Relaxed structures: P4/nmm WO3(001) on I4/mmm Ba4Sb2O(001)

1 cell of WO3(001) on 1 of Ba4Sb2O(001), with [010] along [010]; the film is strained by −1.0% and −1.0% in the plane and +1.5% along its normal. The learned potential PET-MAD placed the film on the substrate, for up to three pairs of terminations. DFT then relaxed up to 6 Å on each side of the interface, with the rest of the substrate held and the rest of the film rigid, and the same atoms of each slab alone.

The interface (12 Ba, 39 O, 6 Sb and 12 W atoms), relaxed in r2SCAN+rVV10:
69
Lattice="5.2513 0 0 0 5.2513 0 0 0 64" pbc="T T F"
Ba 0 0.003 6.896
Sb 2.627 2.626 7.463
O 0.005 0.003 9.532
Ba 2.623 0 9.88
Ba 0.003 2.629 9.883
Sb 2.626 2.626 12.517
Ba 0 0 13.117
Ba 2.626 2.626 16.016
Sb 0 0 16.616
Ba 2.626 0 19.124
Ba 0 2.626 19.124
O 2.626 2.626 19.124
Sb 0 0 21.633
Ba 2.626 2.626 22.232
Ba 0 0 25.132
Sb 2.626 2.626 25.731
O 0 5.234 27.725
Ba 0 2.597 28.2
Ba 2.625 5.176 28.247
Sb 2.624 2.477 30.653
Ba 0.003 0.665 32.247
O 0.021 3.321 32.986
W 0.019 3.307 34.739
O 4.105 1.766 34.784
O 1.184 4.858 34.786
O 1.528 2.148 34.888
O 3.757 4.478 34.88
W 2.644 0.685 35.327
O 0.015 3.312 36.872
O 2.644 0.683 37.038
W 0.019 3.306 38.663
O 4.044 1.902 38.948
O 1.417 2.082 38.946
O 3.857 4.523 38.944
O 1.231 4.713 38.948
W 2.646 0.679 39.241
O 0.015 3.305 40.885
O 2.641 0.678 40.984
W 0.02 3.306 42.628
O 4.044 1.902 42.925
O 1.417 2.082 42.923
O 3.857 4.523 42.921
O 1.231 4.713 42.925
W 2.646 0.679 43.218
O 0.015 3.305 44.862
O 2.641 0.678 44.961
W 0.02 3.306 46.605
O 4.044 1.902 46.902
O 1.417 2.082 46.9
O 3.857 4.523 46.898
O 1.231 4.713 46.902
W 2.646 0.679 47.196
O 0.015 3.305 48.839
O 2.641 0.678 48.938
W 0.02 3.306 50.582
O 4.044 1.902 50.88
O 1.417 2.082 50.877
O 3.857 4.523 50.875
O 1.231 4.713 50.879
W 2.646 0.679 51.173
O 2.642 0.682 52.916
O 0.014 3.303 52.88
W 0.02 3.307 54.592
O 4.092 1.895 55.035
O 1.421 2.134 55.029
O 3.85 4.471 55.029
O 1.179 4.719 55.021
W 2.648 0.679 55.328
O 2.636 0.678 57.011

The strained slab of P4/nmm WO3(001) alone (36 O and 12 W atoms), relaxed in r2SCAN+rVV10:
48
Lattice="5.2513 0 0 0 5.2513 0 0 0 38.4" pbc="T T F"
O 0.003 3.202 7.151
W 0.008 3.202 8.835
O 4.042 1.743 9.142
O 1.466 1.986 9.137
O 3.798 4.415 9.144
O 1.224 4.66 9.138
W 2.634 0.576 9.579
O 0.012 3.199 11.187
O 2.629 0.577 11.302
W 0.014 3.201 12.924
O 4.037 1.798 13.241
O 1.41 1.978 13.239
O 3.85 4.418 13.237
O 1.224 4.609 13.241
W 2.639 0.574 13.534
O 0.009 3.201 15.178
O 2.634 0.574 15.277
W 0.013 3.202 16.921
O 4.037 1.798 17.218
O 1.41 1.978 17.216
O 3.85 4.418 17.214
O 1.224 4.609 17.218
W 2.639 0.574 17.512
O 0.009 3.201 19.155
O 2.634 0.574 19.254
W 0.013 3.202 20.898
O 4.037 1.798 21.195
O 1.41 1.978 21.194
O 3.85 4.418 21.191
O 1.224 4.609 21.195
W 2.639 0.574 21.489
O 0.009 3.201 23.133
O 2.634 0.574 23.231
W 0.013 3.202 24.875
O 4.037 1.798 25.173
O 1.41 1.978 25.171
O 3.85 4.418 25.168
O 1.224 4.609 25.172
W 2.639 0.574 25.466
O 2.635 0.577 27.209
O 0.007 3.199 27.174
W 0.013 3.203 28.886
O 4.085 1.791 29.328
O 1.414 2.029 29.322
O 3.843 4.367 29.323
O 1.172 4.615 29.314
W 2.641 0.575 29.621
O 2.629 0.574 31.304
